Relaxed structures: P-3m1 MgCl2(0001) on R-3m Sr3V2O8(0001)

7 cells of MgCl2(0001) on 3 of Sr3V2O8(0001), with [1-540] along [10-10]; the film is strained by +1.0% and +1.0% in the plane and −0.4% along its normal. The learned potential PET-MAD placed the film on the substrate, for up to three pairs of terminations. DFT then relaxed up to 6 Å on each side of the interface, with the rest of the substrate held and the rest of the film rigid, and the same atoms of each slab alone.

The interface (56 Cl, 28 Mg, 72 O, 27 Sr and 18 V atoms), relaxed in r2SCAN+rVV10:
201
Lattice="0 9.6626 0 -8.3681 -4.8313 0 0 0 56" pbc="T T F"
Sr -5.675 0.011 7.305
Sr -0.097 0.011 7.305
Sr -2.886 4.842 7.305
O -3.163 0.122 7.547
O -5.952 4.954 7.547
O -0.373 4.954 7.547
O -6.923 2.178 7.735
O -1.344 2.178 7.735
O -4.133 7.01 7.735
O -6.857 -2.105 7.935
O -4.067 2.726 7.935
O -1.278 7.558 7.935
V -5.629 -3.225 8.318
V -2.84 1.606 8.318
V -0.05 6.438 8.318
O -5.387 -0.157 9.585
O -8.177 4.674 9.585
O -2.598 4.674 9.585
Sr -2.954 -1.417 9.723
Sr -5.744 3.414 9.723
Sr -0.165 3.414 9.723
O -8.273 1.289 9.991
O -2.694 1.289 9.991
O -5.483 6.121 9.991
V -5.585 0.002 11.264
V -0.006 0.002 11.264
V -2.795 4.833 11.264
O -6.971 -0.84 11.796
O -5.649 1.635 11.758
O -0.07 1.635 11.758
O -4.181 3.991 11.796
O -2.86 6.466 11.758
O -1.392 8.823 11.796
O -4.212 -0.753 11.93
O -7.001 4.078 11.93
O -1.423 4.078 11.93
Sr -5.579 -3.221 12.403
Sr -2.789 1.61 12.403
Sr 0 6.442 12.403
Sr -2.789 -1.61 13.823
Sr -5.579 3.221 13.823
Sr 0 3.221 13.823
O -6.973 -4.026 14.421
O -5.579 -1.611 14.421
O -6.974 0.806 14.421
O -4.183 0.806 14.421
O -1.395 0.806 14.421
O -2.789 3.22 14.421
O -4.185 5.637 14.421
O -1.394 5.637 14.421
O 0 8.051 14.421
V -5.579 0 15.006
V 0 0 15.006
V -2.789 4.831 15.006
O -2.789 -1.61 16.233
O -5.579 3.221 16.233
O 0 3.221 16.233
Sr -5.579 -3.221 16.469
Sr -2.789 1.61 16.469
Sr 0 6.442 16.469
O -5.579 0 16.705
O 0 0 16.705
O -2.789 4.831 16.705
V -2.789 -1.61 17.932
V -5.579 3.221 17.932
V 0 3.221 17.932
O -6.973 -2.416 18.517
O -4.185 -2.416 18.517
O -2.789 0.001 18.517
O -6.974 2.415 18.517
O -4.183 2.415 18.517
O -1.395 2.415 18.517
O -5.579 4.832 18.517
O 0 4.832 18.517
O -1.394 7.247 18.517
Sr -5.579 0 19.115
Sr 0 0 19.115
Sr -2.789 4.831 19.115
Sr -5.579 -3.221 20.535
Sr -2.789 1.61 20.535
Sr 0 6.442 20.535
O -8.305 -3.176 21.007
O -5.517 1.648 21.011
O -2.748 6.478 21.017
O -4.228 -0.853 21.137
O -1.451 3.961 21.146
O -7.006 -0.707 21.178
O -1.43 -0.725 21.182
O -7.032 3.968 21.156
O -4.222 4.117 21.157
V -2.8 -1.617 21.678
V -5.583 3.22 21.664
V -0.002 3.224 21.672
O -0.284 6.166 22.925
O -2.949 1.352 22.991
O -5.762 6.203 22.966
Sr -8.348 -4.572 23.207
Sr -5.449 0.22 23.218
Sr -2.745 5.026 23.213
O -5.577 2.975 23.341
O -0.024 2.962 23.35
O -2.862 7.814 23.362
V -5.61 -3.198 24.649
V -0.052 6.474 24.586
V -2.804 1.648 24.678
O -8.107 3.279 24.955
O -2.402 3.265 25.043
O -5.291 -1.57 25.074
O -7.124 0.694 25.16
O -1.604 0.61 25.302
O -4.366 5.464 25.252
O -7.066 -3.688 25.393
O -4.284 1.228 25.418
O -1.46 5.977 25.406
Sr -2.819 -1.571 25.646
Sr -8.334 -1.487 25.619
Sr -5.7 3.3 25.605
Cl -7.086 0.498 28.548
Cl -8.266 3.969 28.521
Cl -5.888 -2.921 28.587
Cl -3.499 -0.195 28.556
Cl -1.093 2.606 28.563
Cl -4.691 3.288 28.579
Cl -2.327 6.054 28.563
Mg -1.494 0.501 29.882
Mg -5.104 1.194 29.906
Mg -2.69 3.994 29.934
Mg -6.307 4.679 29.929
Mg -0.311 6.736 29.877
Mg -7.465 -1.548 29.959
Mg -3.902 7.408 29.957
Cl -3.093 1.893 31.24
Cl -7.902 -3.625 31.285
Cl -5.479 -0.848 31.305
Cl -6.69 2.586 31.258
Cl -0.707 4.674 31.279
Cl -4.302 5.336 31.3
Cl -1.888 8.116 31.271
Cl -5.887 -2.932 34.362
Cl -3.496 -0.172 34.362
Cl -7.082 0.519 34.362
Cl -1.105 2.589 34.362
Cl -4.692 3.279 34.362
Cl -8.278 3.97 34.362
Cl -2.301 6.04 34.362
Mg -3.895 -2.243 35.714
Mg -7.481 -1.552 35.714
Mg -1.504 0.518 35.714
Mg -5.09 1.208 35.714
Mg -2.699 3.969 35.714
Mg -6.285 4.659 35.714
Mg -0.308 6.73 35.714
Cl -7.879 -3.623 37.066
Cl -5.488 -0.863 37.066
Cl -3.098 1.898 37.066
Cl -6.684 2.588 37.066
Cl -0.707 4.659 37.066
Cl -4.293 5.349 37.066
Cl -1.902 8.11 37.066
Cl -5.887 -2.932 40.18
Cl -3.496 -0.172 40.18
Cl -7.082 0.519 40.18
Cl -1.105 2.589 40.18
Cl -4.692 3.279 40.18
Cl -8.278 3.97 40.18
Cl -2.301 6.04 40.18
Mg -3.895 -2.243 41.533
Mg -7.481 -1.552 41.533
Mg -1.504 0.518 41.533
Mg -5.09 1.208 41.533
Mg -2.699 3.969 41.533
Mg -6.285 4.659 41.533
Mg -0.308 6.73 41.533
Cl -7.879 -3.623 42.885
Cl -5.488 -0.863 42.885
Cl -3.098 1.898 42.885
Cl -6.684 2.588 42.885
Cl -0.707 4.659 42.885
Cl -4.293 5.349 42.885
Cl -1.902 8.11 42.885
Cl -5.893 -2.935 45.973
Cl -3.502 -0.175 45.973
Cl -7.088 0.516 45.973
Cl -1.111 2.586 45.973
Cl -4.697 3.276 45.973
Cl -8.284 3.967 45.973
Cl -2.307 6.037 45.973
Mg -3.902 -2.246 47.324
Mg -7.489 -1.556 47.324
Mg -1.512 0.515 47.324
Mg -5.098 1.205 47.324
Mg -2.707 3.966 47.324
Mg -6.293 4.656 47.324
Mg -0.316 6.727 47.324
Cl -7.884 -3.625 48.688
Cl -5.493 -0.865 48.688
Cl -3.102 1.896 48.688
Cl -6.689 2.586 48.688
Cl -0.711 4.657 48.688
Cl -4.298 5.347 48.688
Cl -1.907 8.108 48.688

The strained slab of P-3m1 MgCl2(0001) alone (56 Cl and 28 Mg atoms), relaxed in r2SCAN+rVV10:
84
Lattice="0 9.6626 0 -8.3681 -4.8313 0 0 0 33.6" pbc="T T F"
Cl -5.893 -2.929 6.742
Cl -3.502 -0.169 6.741
Cl -7.089 0.522 6.742
Cl -1.112 2.592 6.742
Cl -4.698 3.282 6.741
Cl -8.284 3.972 6.741
Cl -2.307 6.043 6.742
Mg -3.902 -2.237 8.104
Mg -7.488 -1.547 8.104
Mg -1.511 0.523 8.103
Mg -5.098 1.214 8.104
Mg -2.707 3.974 8.104
Mg -6.293 4.665 8.104
Mg -0.316 6.735 8.104
Cl -7.886 -3.621 9.455
Cl -5.495 -0.86 9.455
Cl -3.104 1.901 9.455
Cl -6.691 2.591 9.456
Cl -0.713 4.662 9.455
Cl -4.3 5.353 9.455
Cl -1.91 8.113 9.456
Cl -5.887 -2.938 12.533
Cl -3.496 -0.177 12.533
Cl -7.083 0.513 12.533
Cl -1.105 2.583 12.533
Cl -4.692 3.274 12.533
Cl -8.278 3.964 12.533
Cl -2.301 6.034 12.533
Mg -3.895 -2.248 13.885
Mg -7.481 -1.558 13.885
Mg -1.504 0.512 13.885
Mg -5.09 1.203 13.885
Mg -2.699 3.963 13.885
Mg -6.286 4.654 13.885
Mg -0.308 6.724 13.885
Cl -7.88 -3.629 15.237
Cl -5.489 -0.868 15.237
Cl -3.098 1.893 15.237
Cl -6.684 2.583 15.237
Cl -0.707 4.653 15.237
Cl -4.293 5.343 15.237
Cl -1.902 8.104 15.237
Cl -5.887 -2.938 18.351
Cl -3.496 -0.177 18.351
Cl -7.083 0.513 18.351
Cl -1.105 2.583 18.351
Cl -4.692 3.274 18.351
Cl -8.278 3.964 18.351
Cl -2.301 6.034 18.351
Mg -3.895 -2.248 19.704
Mg -7.481 -1.558 19.704
Mg -1.504 0.512 19.704
Mg -5.09 1.203 19.704
Mg -2.699 3.963 19.704
Mg -6.286 4.654 19.704
Mg -0.308 6.724 19.704
Cl -7.88 -3.629 21.056
Cl -5.489 -0.868 21.056
Cl -3.098 1.893 21.056
Cl -6.684 2.583 21.056
Cl -0.707 4.653 21.056
Cl -4.293 5.343 21.056
Cl -1.902 8.104 21.056
Cl -5.893 -2.941 24.144
Cl -3.502 -0.18 24.144
Cl -7.088 0.51 24.144
Cl -1.111 2.58 24.144
Cl -4.698 3.271 24.144
Cl -8.284 3.961 24.144
Cl -2.307 6.031 24.144
Mg -3.903 -2.251 25.495
Mg -7.489 -1.561 25.495
Mg -1.512 0.509 25.495
Mg -5.098 1.2 25.495
Mg -2.707 3.96 25.495
Mg -6.293 4.65 25.495
Mg -0.316 6.721 25.495
Cl -7.884 -3.631 26.859
Cl -5.493 -0.87 26.859
Cl -3.102 1.89 26.859
Cl -6.689 2.581 26.859
Cl -0.712 4.651 26.859
Cl -4.298 5.341 26.859
Cl -1.907 8.102 26.859
